Relaxed surfaces of Ir2SnSb (P-6m2)

Miller indices refer to the conventional cell with roughly a = 4.0 Å, c = 5.6 Å. A slab's termination, or an adsorbate's site, needn't be the most stable one. Unless it was free, the lattice is the bulk crystal's, which may come from another functional.

A (10-10) slab (10 Ir, 5 Sb and 5 Sn atoms), relaxed in r2SCAN with the first 10 atoms held:
20
Lattice="4.0124 0 0 0 5.5777 0 0 0 30.5358" pbc="T T F"
Ir 0 1.403 11.793
Ir 0 4.175 11.793
Sn 2.006 0 12.951
Sb 0 2.789 14.11
Ir 2.006 1.403 15.268
Ir 2.006 4.175 15.268
Sn 0 0 16.426
Sb 2.006 2.789 17.584
Ir 0 1.403 18.743
Ir 0 4.175 18.743
Sb 0 2.789 7.27
Ir 2.006 1.373 8.377
Ir 2.006 4.205 8.377
Sn 0 0 9.488
Sb 2.006 2.789 10.595
Sn 2.006 0 19.938
Sb 0 2.789 21.057
Ir 2.006 1.437 22.183
Ir 2.006 4.141 22.183
Sn 0 0 23.126

A (21-30) slab (16 Ir, 8 Sb and 8 Sn atoms), relaxed in r2SCAN with the first 14 atoms held:
32
Lattice="5.5777 0 0 0 10.6157 0 0 0 24.3891" pbc="T T F"
Ir 1.403 4.55 10.224
Ir 4.175 4.55 10.224
Sn 0 2.275 10.662
Sb 2.789 0 11.1
Ir 1.403 8.341 11.538
Ir 4.175 8.341 11.538
Sn 0 6.066 11.976
Sb 2.789 3.791 12.413
Ir 1.403 1.517 12.851
Ir 4.175 1.517 12.851
Sn 0 9.857 13.289
Sb 2.789 7.583 13.727
Ir 1.403 5.308 14.165
Ir 4.175 5.308 14.165
Sb 2.789 9.893 7.232
Ir 1.397 7.701 7.689
Ir 4.181 7.701 7.689
Sn 0 5.538 8.191
Sb 2.789 2.937 8.471
Ir 1.364 0.744 8.993
Ir 4.214 0.744 8.993
Sn 0 9.094 9.369
Sb 2.789 6.856 9.712
Sn 0 3.045 14.588
Sb 2.789 0.858 15.092
Ir 1.449 9.166 15.42
Ir 4.128 9.166 15.42
Sn 0 6.994 15.664
Sb 2.789 4.524 16.423
Ir 1.377 2.345 16.672
Ir 4.2 2.345 16.672
Sn 0 0.12 16.988

A (11-20) slab (14 Ir, 7 Sb and 7 Sn atoms), relaxed in r2SCAN:
28
Lattice="5.5777 0 0 0 6.9496 0 0 0 26.3571" pbc="T T F"
Sb 2.789 2.255 7.069
Ir 1.387 0.07 7.328
Ir 4.191 0.07 7.328
Sn 0 4.804 7.306
Ir 1.412 3.45 9.103
Ir 4.166 3.45 9.103
Sb 2.789 5.803 9.136
Sn 0 1.155 9.236
Sb 2.789 2.303 11.145
Sn 0 4.585 11.149
Ir 1.408 6.907 11.215
Ir 4.169 6.907 11.215
Sn 0 1.143 13.179
Ir 1.407 3.445 13.179
Ir 4.171 3.445 13.179
Sb 2.789 5.741 13.179
Ir 1.408 6.907 15.142
Ir 4.169 6.907 15.142
Sb 2.789 2.303 15.212
Sn 0 4.585 15.209
Sn 0 1.155 17.121
Sb 2.789 5.803 17.221
Ir 1.412 3.45 17.254
Ir 4.166 3.45 17.254
Ir 1.387 0.07 19.03
Ir 4.191 0.07 19.03
Sn 0 4.804 19.051
Sb 2.789 2.255 19.288

A (20-21) slab (14 Ir, 7 Sb and 7 Sn atoms), relaxed in r2SCAN with the first 9 atoms held:
28
Lattice="4.0124 0 0 2.0062 11.6841 0 0 0 25.7959" pbc="T T F"
Ir 2.006 5.632 11.312
Sn 4.012 3.947 12.001
Ir 2.006 8.278 12.136
Sb 2.006 0.94 12.277
Ir 2.006 10.957 12.971
Sn 4.012 9.273 13.66
Ir 4.012 1.919 13.795
Sb 2.006 6.266 13.936
Ir 4.012 4.598 14.63
Ir 4.012 4.018 7.372
Sb 2.006 8.284 7.399
Ir 4.012 6.627 8.065
Sn 2.006 4.906 8.716
Sb 4.012 1.969 8.934
Ir 4.012 9.318 8.899
Ir 2.006 0.304 9.701
Sn 2.006 10.331 10.336
Ir 2.006 2.934 10.546
Sb 4.012 7.311 10.588
Sn 2.006 2.911 15.333
Ir 4.012 7.214 15.56
Sb 2.006 11.616 15.588
Ir 4.012 9.996 16.223
Sn 2.006 8.408 16.822
Ir 2.006 0.885 17.093
Sb 4.012 5.195 17.263
Ir 2.006 3.64 17.867
Sn 4.012 1.97 18.396
